Relaxed structures from a DFT study of Si on S's site in free-standing monolayer 2H-MoS2

They can include metastable forms and reference structures, such as a clean host or a free molecule. Learned potentials proposed many of the starting structures, and made any amorphous part.

A slab (Mo36S71Si, charge -2), relaxed in HSE06:
108
Lattice="18.902 0 0 -9.451 16.3696 0 0 0 19" pbc="T T F"
S 0 1.819 7.832
S 3.17 1.798 7.841
S 15.733 1.799 7.84
S -1.567 4.574 7.84
S 1.568 4.574 7.841
S -7.848 15.454 7.841
S 7.849 15.453 7.84
S 6.308 1.811 7.87
S 9.451 1.814 7.878
S 12.594 1.811 7.869
S 4.724 4.546 7.867
S 7.876 4.544 7.878
S 11.026 4.544 7.877
S 14.178 4.546 7.866
S -3.147 7.285 7.869
S 0 7.29 7.866
S 3.148 7.285 7.87
S 6.298 7.277 7.878
S 9.451 7.275 7.881
S 12.604 7.277 7.877
S -4.722 10.006 7.878
S -1.573 10.01 7.877
S 1.574 10.01 7.877
S 4.722 10.006 7.878
S 7.873 10.005 7.878
S 11.029 10.005 7.878
S -6.29 12.729 7.869
S -3.143 12.73 7.877
S 0 12.732 7.88
S 3.143 12.73 7.877
S 6.291 12.729 7.869
S 9.451 12.734 7.866
S -4.713 15.453 7.866
S -1.57 15.455 7.877
S 1.57 15.455 7.877
S 4.713 15.453 7.865
Mo 0 -0.001 9.361
Mo -1.576 2.729 9.361
Mo 1.576 2.728 9.361
Mo 4.725 2.72 9.404
Mo 7.876 2.723 9.423
Mo 11.027 2.723 9.423
Mo 14.177 2.72 9.402
Mo -3.143 5.46 9.403
Mo 0 5.465 9.402
Mo 3.143 5.46 9.404
Mo 6.297 5.454 9.419
Mo 9.451 5.454 9.425
Mo 12.605 5.454 9.418
Mo -4.721 8.187 9.423
Mo -1.573 8.191 9.419
Mo 1.573 8.192 9.419
Mo 4.721 8.187 9.423
Mo 7.874 8.186 9.425
Mo 11.028 8.186 9.425
Mo -6.296 10.916 9.423
Mo -3.147 10.915 9.426
Mo 0 10.916 9.427
Mo 3.147 10.915 9.426
Mo 6.297 10.916 9.423
Mo 9.451 10.918 9.419
Mo -7.869 13.646 9.403
Mo -4.718 13.64 9.419
Mo -1.572 13.639 9.427
Mo 1.572 13.639 9.427
Mo 4.718 13.64 9.419
Mo 7.869 13.645 9.403
Mo -6.292 16.365 9.403
Mo -3.145 16.364 9.419
Mo 0 16.365 9.426
Mo 3.146 16.364 9.419
Mo 6.293 16.365 9.401
S 3.112 1.819 10.942
S 15.79 1.819 10.941
S -1.557 4.514 10.942
S 1.556 4.514 10.942
S -7.895 15.493 10.941
S 7.895 15.493 10.941
S 6.289 1.815 10.964
S 9.452 1.817 10.971
S 12.614 1.815 10.963
S 4.708 4.537 10.952
S 7.871 4.544 10.968
S 11.032 4.544 10.968
S 14.194 4.537 10.951
S -3.141 7.266 10.964
S 0 7.269 10.961
S 3.142 7.267 10.964
S 6.295 7.272 10.968
S 9.451 7.275 10.97
S 12.607 7.272 10.968
S -4.723 10.004 10.971
S -1.574 10.003 10.973
S 1.574 10.003 10.973
S 4.724 10.005 10.971
S 7.876 10.01 10.968
S 11.026 10.01 10.968
S -6.303 12.743 10.964
S -3.15 12.733 10.973
S 0 12.732 10.977
S 3.151 12.733 10.973
S 6.304 12.744 10.964
S 9.451 12.752 10.952
S -4.73 15.463 10.961
S -1.576 15.459 10.973
S 1.577 15.459 10.973
S 4.731 15.463 10.96
Si 0 1.818 11.168

A slab (Mo36S71Si, charge +2), relaxed in HSE06:
108
Lattice="18.902 0 0 -9.451 16.3696 0 0 0 19" pbc="T T F"
S 0 1.81 7.506
S 3.136 1.838 7.538
S 15.766 1.838 7.538
S -7.907 15.443 7.534
S 7.907 15.443 7.534
S 6.294 1.826 7.583
S 9.451 1.824 7.589
S 12.608 1.826 7.582
S -1.596 4.549 7.556
S 1.596 4.549 7.555
S 7.876 4.549 7.594
S 11.026 4.549 7.594
S 4.726 4.555 7.593
S 14.177 4.555 7.593
S -3.163 7.261 7.597
S 0 7.266 7.589
S 3.164 7.261 7.597
S 6.305 7.273 7.597
S 9.451 7.273 7.597
S 12.597 7.273 7.597
S -4.732 9.996 7.592
S -1.579 9.993 7.588
S 1.58 9.993 7.587
S 4.732 9.996 7.592
S 7.879 9.996 7.593
S 11.024 9.996 7.593
S -6.31 12.724 7.582
S -3.156 12.726 7.581
S 0 12.726 7.582
S 3.156 12.726 7.581
S 6.31 12.724 7.582
S 9.451 12.719 7.583
S -4.736 15.46 7.572
S -1.578 15.462 7.579
S 1.578 15.462 7.579
S 4.736 15.46 7.571
Mo 0 0.016 9.06
Mo 3.109 0.017 9.093
Mo 6.288 0.003 9.123
Mo 9.451 0 9.129
Mo 12.614 0.003 9.123
Mo 15.794 0.017 9.093
Mo -1.52 2.723 9.053
Mo 1.521 2.723 9.053
Mo 4.701 2.728 9.126
Mo 7.87 2.728 9.138
Mo 11.033 2.728 9.138
Mo 14.201 2.728 9.126
Mo 0 5.425 9.114
Mo 3.153 5.442 9.146
Mo 15.75 5.442 9.146
Mo 6.303 5.454 9.147
Mo 9.451 5.454 9.145
Mo 12.6 5.454 9.148
Mo -1.579 8.17 9.138
Mo 1.579 8.17 9.138
Mo 4.731 8.18 9.147
Mo 7.878 8.182 9.147
Mo 11.025 8.182 9.147
Mo 14.172 8.18 9.147
Mo -3.154 10.909 9.135
Mo 0 10.905 9.132
Mo 3.155 10.909 9.135
Mo 6.306 10.912 9.139
Mo 9.451 10.91 9.141
Mo 12.596 10.912 9.139
Mo -4.737 13.642 9.125
Mo -1.58 13.64 9.127
Mo 1.58 13.64 9.127
Mo 4.738 13.642 9.125
Mo 7.886 13.646 9.127
Mo 11.016 13.646 9.127
S 3.069 1.815 10.638
S 15.833 1.815 10.637
S -7.912 15.51 10.636
S 7.912 15.51 10.636
S 6.281 1.814 10.677
S 9.451 1.814 10.683
S 12.622 1.814 10.677
S -1.529 4.495 10.707
S 1.529 4.496 10.706
S 4.732 4.533 10.688
S 7.878 4.54 10.694
S 11.025 4.54 10.694
S 14.17 4.533 10.688
S -3.153 7.27 10.689
S 0 7.254 10.676
S 3.154 7.27 10.689
S 6.305 7.274 10.698
S 9.451 7.272 10.697
S 12.598 7.274 10.699
S -4.728 10.007 10.689
S -1.576 9.998 10.682
S 1.576 9.998 10.682
S 4.729 10.007 10.689
S 7.877 10.005 10.693
S 11.025 10.005 10.693
S -6.307 12.741 10.679
S -3.157 12.737 10.676
S 0 12.731 10.674
S 3.158 12.737 10.676
S 6.308 12.741 10.679
S 9.451 12.735 10.682
S -4.759 15.474 10.655
S -1.584 15.461 10.673
S 1.585 15.461 10.673
S 4.76 15.474 10.655
Si 0.003 2.885 11.494

A slab (Mo36S71Si, charge +1, net moment 1 μB), relaxed in HSE06:
108
Lattice="18.902 0 0 -9.451 16.3696 0 0 0 19" pbc="T T F"
S -0.004 1.825 7.567
S 3.212 1.797 7.584
S 15.732 1.829 7.602
S -1.594 4.56 7.612
S 1.573 4.587 7.605
S -7.909 15.457 7.641
S 7.912 15.464 7.643
S 6.317 1.826 7.664
S 9.455 1.821 7.673
S 12.595 1.822 7.661
S 4.736 4.557 7.665
S 7.881 4.555 7.68
S 11.023 4.553 7.677
S 14.165 4.555 7.663
S -3.162 7.28 7.672
S -0.009 7.279 7.67
S 3.16 7.264 7.686
S 6.305 7.282 7.69
S 9.451 7.284 7.69
S 12.594 7.283 7.684
S -4.734 10.006 7.687
S -1.579 10.003 7.68
S 1.579 9.995 7.684
S 4.733 10.001 7.692
S 7.879 10.009 7.695
S 11.021 10.009 7.693
S -6.315 12.732 7.684
S -3.152 12.725 7.677
S 0.001 12.725 7.678
S 3.155 12.725 7.679
S 6.315 12.735 7.685
S 9.452 12.734 7.689
S -4.72 15.443 7.658
S -1.572 15.457 7.67
S 1.575 15.456 7.669
S 4.727 15.455 7.658
Mo 1.603 2.699 9.049
Mo 17.319 2.703 9.111
Mo 3.133 0.003 9.176
Mo 6.297 0.003 9.209
Mo 9.453 0 9.218
Mo 12.607 0.004 9.209
Mo 15.775 0.02 9.177
Mo 0.004 0.077 9.165
Mo 4.728 2.735 9.198
Mo 7.881 2.73 9.223
Mo 11.03 2.73 9.22
Mo 14.184 2.727 9.198
Mo -0.022 5.429 9.184
Mo 3.15 5.424 9.213
Mo 15.749 5.447 9.203
Mo 6.303 5.457 9.232
Mo 9.452 5.46 9.233
Mo 12.599 5.458 9.224
Mo -1.582 8.178 9.222
Mo 1.572 8.168 9.225
Mo 4.727 8.179 9.239
Mo 7.877 8.189 9.242
Mo 11.025 8.189 9.24
Mo 14.173 8.184 9.232
Mo -6.306 10.919 9.239
Mo -3.153 10.912 9.23
Mo -0.001 10.906 9.228
Mo 3.152 10.909 9.233
Mo 6.306 10.92 9.24
Mo 9.451 10.922 9.244
Mo -4.73 13.641 9.221
Mo -1.577 13.64 9.222
Mo 1.578 13.64 9.222
Mo 4.733 13.647 9.22
Mo -7.887 13.661 9.231
Mo 7.889 13.665 9.229
S 3.104 1.8 10.728
S 15.808 1.82 10.723
S -1.566 4.471 10.719
S 1.507 4.453 10.735
S -7.905 15.535 10.74
S -4.743 15.469 10.746
S 4.751 15.481 10.745
S 7.906 15.544 10.732
S 6.295 1.82 10.756
S 9.457 1.817 10.769
S 12.618 1.819 10.758
S 4.728 4.536 10.765
S 7.88 4.544 10.778
S 11.031 4.544 10.775
S 14.183 4.537 10.756
S -0.012 7.244 10.754
S 3.143 7.246 10.769
S -3.149 7.257 10.768
S 6.302 7.273 10.787
S 9.453 7.275 10.788
S 12.603 7.271 10.781
S -4.726 10.004 10.782
S -1.577 9.996 10.775
S 1.573 9.99 10.776
S 4.726 10.004 10.785
S 7.876 10.01 10.792
S 11.027 10.009 10.791
S -6.305 12.749 10.778
S -3.152 12.735 10.772
S 0.001 12.732 10.771
S 3.156 12.738 10.772
S 6.308 12.755 10.777
S 9.449 12.751 10.785
S -1.58 15.464 10.763
S 1.584 15.464 10.763
Si 0.833 2.254 11.433

A slab (Mo36S71Si, net moment 2 μB), relaxed in HSE06:
108
Lattice="18.902 0 0 -9.451 16.3696 0 0 0 19" pbc="T T F"
S 0 1.826 7.707
S 3.165 1.827 7.748
S 15.737 1.828 7.748
S -1.583 4.567 7.747
S 1.583 4.567 7.747
S -7.87 15.455 7.747
S 7.87 15.455 7.747
S 6.305 1.829 7.801
S 9.451 1.829 7.812
S 12.597 1.829 7.801
S 4.73 4.557 7.799
S 7.878 4.556 7.813
S 11.025 4.556 7.813
S 14.172 4.557 7.799
S -3.154 7.285 7.8
S 0 7.291 7.791
S 3.155 7.285 7.8
S 6.303 7.284 7.813
S 9.451 7.283 7.817
S 12.6 7.284 7.813
S -4.727 10.01 7.811
S -1.576 10.014 7.805
S 1.577 10.014 7.805
S 4.728 10.01 7.811
S 7.876 10.009 7.812
S 11.026 10.009 7.812
S -6.3 12.735 7.8
S -3.149 12.738 7.806
S 0 12.74 7.808
S 3.149 12.738 7.806
S 6.301 12.735 7.8
S 9.451 12.734 7.798
S -4.719 15.464 7.792
S -1.572 15.468 7.806
S 1.573 15.468 7.806
S 4.719 15.464 7.792
Mo 0 0.035 9.256
Mo 3.133 0.018 9.311
Mo 6.298 0.01 9.346
Mo 12.605 0.01 9.346
Mo 15.769 0.018 9.311
Mo -1.551 2.723 9.255
Mo 1.551 2.722 9.255
Mo 4.714 2.733 9.335
Mo 14.189 2.733 9.335
Mo 0 5.445 9.311
Mo -3.141 5.455 9.335
Mo 3.142 5.455 9.335
Mo -1.575 8.189 9.346
Mo 1.576 8.189 9.346
Mo -7.879 13.661 9.335
Mo -4.729 13.651 9.346
Mo 4.729 13.651 9.346
Mo 7.88 13.661 9.335
Mo 9.451 0.008 9.356
Mo 7.873 2.736 9.358
Mo 11.03 2.736 9.358
Mo 6.298 5.463 9.357
Mo 9.451 5.463 9.363
Mo 12.604 5.463 9.357
Mo -4.723 8.189 9.357
Mo 4.724 8.189 9.357
Mo 7.875 8.193 9.363
Mo 11.027 8.193 9.363
Mo -6.302 10.924 9.357
Mo -3.15 10.921 9.356
Mo 0 10.919 9.354
Mo 3.151 10.921 9.356
Mo 6.303 10.924 9.357
Mo 9.451 10.924 9.356
Mo -1.576 13.65 9.354
Mo 1.577 13.65 9.354
S 3.087 1.825 10.856
S 6.282 1.826 10.895
S 9.451 1.826 10.905
S 12.62 1.826 10.895
S 15.815 1.825 10.856
S -1.542 4.501 10.857
S 1.542 4.501 10.857
S 4.71 4.546 10.889
S 14.193 4.546 10.889
S 7.871 4.552 10.908
S 11.032 4.552 10.908
S -3.14 7.267 10.894
S 0 7.257 10.878
S 3.141 7.267 10.894
S 6.296 7.28 10.908
S 9.451 7.283 10.911
S 12.606 7.28 10.908
S -4.725 10.012 10.904
S -1.574 10.005 10.9
S 1.574 10.005 10.9
S 4.725 10.012 10.904
S 7.876 10.017 10.907
S 11.026 10.017 10.907
S -3.155 12.744 10.9
S 0 12.74 10.901
S 3.156 12.744 10.9
S -6.309 12.756 10.894
S 6.31 12.756 10.894
S 9.451 12.758 10.889
S -7.906 15.522 10.856
S -4.748 15.481 10.878
S -1.581 15.47 10.9
S 1.582 15.47 10.9
S 4.749 15.481 10.878
S 7.907 15.522 10.856
Si 0.001 1.832 11.293

A slab (Mo36S71Si, charge -1, net moment 1 μB), relaxed in HSE06:
108
Lattice="18.902 0 0 -9.451 16.3696 0 0 0 19" pbc="T T F"
S 3.178 1.798 7.938
S 15.724 1.799 7.939
S -1.572 4.581 7.939
S 1.571 4.581 7.938
S -7.845 15.446 7.938
S 7.844 15.446 7.938
S 0 1.819 7.975
S 6.309 1.813 7.959
S 9.451 1.815 7.964
S 12.593 1.814 7.959
S 4.725 4.547 7.958
S 7.876 4.545 7.962
S 11.026 4.545 7.962
S 14.177 4.547 7.959
S -3.15 7.285 7.959
S 0 7.287 7.96
S 3.15 7.285 7.959
S 6.299 7.276 7.962
S 9.451 7.275 7.963
S 12.603 7.276 7.962
S -4.723 10.005 7.964
S -1.574 10.009 7.964
S 1.574 10.009 7.964
S 4.722 10.005 7.964
S 7.874 10.004 7.962
S 11.028 10.004 7.962
S -6.292 12.727 7.959
S -3.145 12.73 7.964
S 0 12.732 7.965
S 3.145 12.73 7.964
S 6.292 12.727 7.959
S 9.451 12.732 7.959
S -4.715 15.454 7.96
S -1.571 15.456 7.964
S 1.571 15.456 7.964
S 4.715 15.454 7.96
Mo 4.732 2.721 9.499
Mo 7.877 2.726 9.51
Mo 11.025 2.726 9.51
Mo 14.17 2.721 9.5
Mo 1.615 2.751 9.471
Mo 17.287 2.751 9.472
Mo -3.148 5.465 9.5
Mo 0 5.468 9.502
Mo 3.148 5.465 9.499
Mo 6.3 5.456 9.506
Mo 9.451 5.455 9.509
Mo 12.602 5.456 9.507
Mo -4.724 8.187 9.51
Mo -1.575 8.192 9.51
Mo 1.575 8.192 9.51
Mo 4.724 8.187 9.51
Mo 7.875 8.185 9.509
Mo 11.027 8.185 9.509
Mo -6.298 10.913 9.51
Mo -3.148 10.914 9.513
Mo 0 10.915 9.513
Mo 3.148 10.914 9.513
Mo 6.298 10.913 9.51
Mo 9.451 10.913 9.507
Mo -7.867 13.639 9.499
Mo -4.719 13.637 9.509
Mo -1.573 13.64 9.513
Mo 1.573 13.64 9.513
Mo 4.719 13.637 9.51
Mo 7.867 13.639 9.499
Mo 9.451 16.323 9.471
Mo -6.291 16.364 9.501
Mo -3.144 16.366 9.509
Mo 0 16.367 9.513
Mo 3.144 16.366 9.51
Mo 6.291 16.364 9.502
S 3.143 1.817 11.047
S 15.759 1.818 11.047
S -1.571 4.542 11.047
S 1.571 4.541 11.047
S 4.72 4.544 11.045
S 14.182 4.544 11.046
S 9.451 12.738 11.046
S -7.878 15.467 11.047
S 7.878 15.466 11.047
Si 0.001 1.819 11.058
S 6.299 1.817 11.055
S 9.451 1.818 11.059
S 12.602 1.817 11.056
S 7.874 4.546 11.055
S 11.028 4.546 11.055
S -3.148 7.275 11.056
S 0 7.278 11.054
S 3.148 7.275 11.055
S 6.299 7.274 11.055
S 9.451 7.275 11.055
S 12.602 7.274 11.055
S -4.725 10.004 11.059
S -1.575 10.005 11.061
S 1.575 10.005 11.061
S 4.725 10.004 11.058
S 7.876 10.005 11.055
S 11.026 10.005 11.055
S -6.3 12.734 11.055
S -3.149 12.731 11.061
S 0 12.732 11.062
S 3.148 12.731 11.061
S 6.299 12.734 11.055
S -4.723 15.458 11.054
S -1.574 15.459 11.061
S 1.574 15.459 11.061
S 4.723 15.458 11.054

A slab (Mo36S71Si, charge -1, net moment 1 μB), relaxed in HSE06:
108
Lattice="18.902 0 0 -9.451 16.3696 0 0 0 19" pbc="T T F"
S 3.18 1.799 7.935
S 15.722 1.799 7.935
S -1.573 4.583 7.935
S 1.572 4.583 7.935
S -7.844 15.445 7.935
S 7.843 15.445 7.935
S 0 1.819 7.971
S 6.311 1.814 7.959
S 9.451 1.816 7.966
S 12.591 1.814 7.96
S 4.726 4.548 7.958
S 7.877 4.546 7.964
S 11.025 4.546 7.964
S 14.175 4.548 7.958
S -3.151 7.287 7.96
S 0 7.29 7.96
S 3.151 7.287 7.96
S 6.299 7.277 7.964
S 9.451 7.276 7.965
S 12.602 7.277 7.964
S -4.723 10.006 7.966
S -1.574 10.01 7.966
S 1.574 10.01 7.966
S 4.722 10.006 7.966
S 7.874 10.004 7.964
S 11.028 10.004 7.964
S -6.291 12.726 7.959
S -3.145 12.73 7.966
S 0 12.732 7.968
S 3.144 12.73 7.966
S 6.291 12.726 7.96
S 9.451 12.731 7.958
S -4.714 15.454 7.96
S -1.571 15.456 7.966
S 1.571 15.456 7.966
S 4.713 15.454 7.96
Mo 4.732 2.722 9.498
Mo 7.877 2.726 9.512
Mo 11.024 2.726 9.512
Mo 14.169 2.722 9.498
Mo 1.616 2.752 9.467
Mo 17.286 2.752 9.467
Mo -3.148 5.466 9.498
Mo 0 5.468 9.499
Mo 3.148 5.466 9.498
Mo 6.3 5.457 9.508
Mo 9.451 5.456 9.511
Mo 12.601 5.457 9.508
Mo -4.724 8.188 9.512
Mo -1.576 8.193 9.51
Mo 1.575 8.193 9.51
Mo 4.724 8.188 9.512
Mo 7.875 8.186 9.511
Mo 11.027 8.186 9.511
Mo -6.298 10.913 9.512
Mo -3.148 10.915 9.515
Mo 0 10.916 9.516
Mo 3.148 10.915 9.515
Mo 6.298 10.913 9.512
Mo 9.451 10.914 9.508
Mo -7.866 13.639 9.498
Mo -4.719 13.638 9.51
Mo -1.573 13.64 9.516
Mo 1.573 13.64 9.516
Mo 4.719 13.638 9.51
Mo 7.866 13.639 9.498
Mo 9.451 16.323 9.467
Mo -6.291 16.364 9.499
Mo -3.144 16.367 9.51
Mo 0 16.367 9.515
Mo 3.144 16.367 9.51
Mo 6.291 16.364 9.499
S 3.142 1.818 11.044
S 15.759 1.818 11.044
S -1.571 4.541 11.044
S 1.57 4.541 11.044
S 4.719 4.544 11.045
S 14.183 4.544 11.045
S 9.451 12.74 11.045
S -7.879 15.468 11.044
S 7.879 15.468 11.044
Si 0 1.819 11.053
S 6.298 1.817 11.056
S 9.451 1.818 11.061
S 12.603 1.817 11.056
S 7.873 4.547 11.057
S 11.028 4.547 11.057
S -3.148 7.275 11.056
S 0 7.277 11.054
S 3.148 7.275 11.056
S 6.299 7.274 11.057
S 9.451 7.276 11.058
S 12.603 7.274 11.057
S -4.725 10.004 11.061
S -1.575 10.005 11.063
S 1.575 10.005 11.063
S 4.725 10.004 11.061
S 7.876 10.006 11.057
S 11.025 10.006 11.057
S -6.3 12.735 11.056
S -3.149 12.732 11.063
S 0 12.732 11.065
S 3.149 12.732 11.063
S 6.3 12.735 11.056
S -4.724 15.46 11.054
S -1.575 15.46 11.063
S 1.574 15.46 11.063
S 4.724 15.46 11.054

A slab (Mo36S71Si, charge -2), relaxed in HSE06:
108
Lattice="18.902 0 0 -9.451 16.3696 0 0 0 19" pbc="T T F"
S 0 1.819 7.832
S 3.17 1.798 7.841
S 15.732 1.799 7.842
S -1.567 4.574 7.842
S 1.567 4.574 7.842
S -7.849 15.453 7.841
S 7.848 15.453 7.842
S 6.309 1.812 7.872
S 9.451 1.814 7.881
S 12.594 1.812 7.872
S 4.724 4.546 7.868
S 7.876 4.544 7.88
S 11.026 4.544 7.88
S 14.178 4.546 7.868
S -3.148 7.285 7.872
S 0 7.291 7.868
S 3.148 7.285 7.872
S 6.298 7.277 7.88
S 9.451 7.275 7.883
S 12.604 7.277 7.88
S -4.721 10.006 7.881
S -1.573 10.011 7.88
S 1.573 10.011 7.88
S 4.722 10.006 7.881
S 7.873 10.005 7.88
S 11.029 10.005 7.88
S -6.29 12.729 7.872
S -3.143 12.73 7.88
S 0 12.732 7.883
S 3.143 12.73 7.88
S 6.291 12.729 7.872
S 9.451 12.734 7.868
S -4.712 15.452 7.868
S -1.57 15.455 7.88
S 1.57 15.455 7.88
S 4.712 15.452 7.868
Mo 0 -0.001 9.362
Mo -1.575 2.729 9.362
Mo 1.576 2.728 9.362
Mo 4.725 2.721 9.404
Mo 7.875 2.723 9.426
Mo 11.027 2.723 9.426
Mo 14.177 2.721 9.405
Mo -3.143 5.46 9.405
Mo 0 5.466 9.403
Mo 3.144 5.46 9.405
Mo 6.297 5.454 9.421
Mo 9.451 5.454 9.428
Mo 12.605 5.454 9.421
Mo -4.721 8.187 9.426
Mo -1.573 8.192 9.422
Mo 1.573 8.192 9.422
Mo 4.721 8.187 9.426
Mo 7.874 8.186 9.428
Mo 11.028 8.186 9.428
Mo -6.297 10.916 9.426
Mo -3.147 10.915 9.43
Mo 0 10.916 9.431
Mo 3.147 10.915 9.43
Mo 6.297 10.916 9.426
Mo 9.451 10.918 9.421
Mo -7.869 13.645 9.405
Mo -4.718 13.64 9.421
Mo -1.572 13.64 9.431
Mo 1.572 13.64 9.431
Mo 4.719 13.64 9.422
Mo 7.87 13.645 9.405
Mo -6.293 16.365 9.402
Mo -3.145 16.364 9.421
Mo 0 16.366 9.43
Mo 3.146 16.364 9.422
Mo 6.293 16.365 9.403
S 3.112 1.819 10.942
S 15.79 1.819 10.943
S -1.556 4.514 10.943
S 1.557 4.513 10.942
S -7.895 15.493 10.942
S 7.896 15.493 10.943
S 6.288 1.816 10.966
S 9.451 1.817 10.974
S 12.614 1.816 10.966
S 4.708 4.537 10.953
S 7.87 4.544 10.971
S 11.032 4.544 10.971
S 14.194 4.537 10.954
S -3.141 7.266 10.966
S 0 7.269 10.963
S 3.142 7.266 10.966
S 6.295 7.272 10.971
S 9.451 7.275 10.973
S 12.607 7.272 10.971
S -4.724 10.005 10.974
S -1.574 10.003 10.976
S 1.574 10.002 10.976
S 4.724 10.004 10.974
S 7.876 10.01 10.971
S 11.026 10.01 10.971
S -6.304 12.744 10.966
S -3.151 12.733 10.976
S 0 12.732 10.981
S 3.151 12.733 10.977
S 6.304 12.744 10.966
S 9.451 12.752 10.953
S -4.731 15.463 10.963
S -1.577 15.46 10.976
S 1.577 15.46 10.977
S 4.731 15.463 10.963
Si 0 1.819 11.168

A slab (Mo36S71Si, charge +2), relaxed in rev-vdW-DF2:
108
Lattice="19.0201 0 0 -9.5101 16.4719 0 0 0 19" pbc="T T F"
S -0.01 1.825 7.463
S 3.196 1.826 7.506
S 15.86 1.863 7.529
S -1.614 4.562 7.525
S 1.595 4.6 7.506
S -7.951 15.539 7.526
S 7.959 15.55 7.53
S 6.339 1.844 7.579
S 9.51 1.837 7.582
S 12.683 1.84 7.573
S 4.764 4.58 7.572
S 7.928 4.58 7.585
S 11.093 4.579 7.584
S 14.257 4.581 7.576
S -3.183 7.314 7.578
S -0.011 7.32 7.566
S 3.182 7.312 7.579
S 6.345 7.321 7.586
S 9.511 7.321 7.587
S 12.674 7.321 7.585
S -4.763 10.062 7.582
S -1.592 10.064 7.575
S 1.588 10.059 7.576
S 4.762 10.063 7.583
S 7.928 10.063 7.585
S 11.092 10.061 7.585
S -6.352 12.804 7.579
S -3.176 12.807 7.575
S -0.002 12.811 7.575
S 3.175 12.81 7.574
S 6.351 12.809 7.574
S 9.511 12.802 7.578
S -4.761 15.548 7.566
S -1.59 15.562 7.576
S 1.586 15.562 7.574
S 4.764 15.562 7.562
Mo 1.555 2.728 8.985
Mo 0.016 0.047 9.069
Mo 3.129 0.002 9.105
Mo 6.324 0.007 9.139
Mo 9.509 0.004 9.145
Mo 12.692 0.008 9.136
Mo 15.892 0.024 9.097
Mo -1.537 2.736 9.068
Mo 14.281 2.748 9.138
Mo 4.736 2.759 9.137
Mo -0.019 5.454 9.104
Mo 3.172 5.467 9.137
Mo 15.852 5.476 9.144
Mo -1.593 8.228 9.141
Mo 1.583 8.218 9.139
Mo -3.175 10.978 9.147
Mo -0.002 10.975 9.142
Mo 3.173 10.978 9.145
Mo -4.766 13.724 9.142
Mo -1.591 13.728 9.142
Mo 1.588 13.729 9.14
Mo 4.768 13.733 9.137
Mo 7.936 13.739 9.139
Mo 11.083 13.735 9.145
Mo 11.1 2.748 9.151
Mo 7.923 2.75 9.154
Mo 6.342 5.492 9.157
Mo 9.511 5.492 9.157
Mo 12.679 5.491 9.153
Mo 4.758 8.232 9.154
Mo 7.927 8.236 9.157
Mo 11.093 8.235 9.158
Mo 14.261 8.232 9.153
Mo 6.345 10.984 9.151
Mo 9.51 10.98 9.155
Mo 12.674 10.98 9.154
S 3.085 1.812 10.675
S 6.323 1.835 10.708
S 9.513 1.83 10.719
S 12.697 1.829 10.71
S 15.93 1.837 10.66
S -1.559 4.516 10.677
S 1.526 4.51 10.676
S 4.757 4.577 10.717
S 7.928 4.576 10.727
S 11.097 4.574 10.725
S 14.267 4.569 10.714
S -3.168 7.311 10.713
S -0.011 7.291 10.692
S 3.165 7.304 10.708
S 6.342 7.323 10.727
S 9.511 7.321 10.729
S 12.68 7.319 10.726
S -4.757 10.065 10.721
S -1.586 10.061 10.711
S 1.583 10.054 10.708
S 4.756 10.069 10.719
S 7.924 10.069 10.725
S 11.094 10.066 10.727
S -6.348 12.818 10.714
S -3.175 12.813 10.712
S 0 12.811 10.707
S 3.178 12.818 10.707
S 6.347 12.827 10.711
S 9.505 12.816 10.715
S -7.963 15.61 10.678
S -4.786 15.562 10.692
S -1.596 15.561 10.709
S 1.595 15.56 10.707
S 4.794 15.579 10.687
S 7.971 15.624 10.661
Si 0.916 2.358 11.537
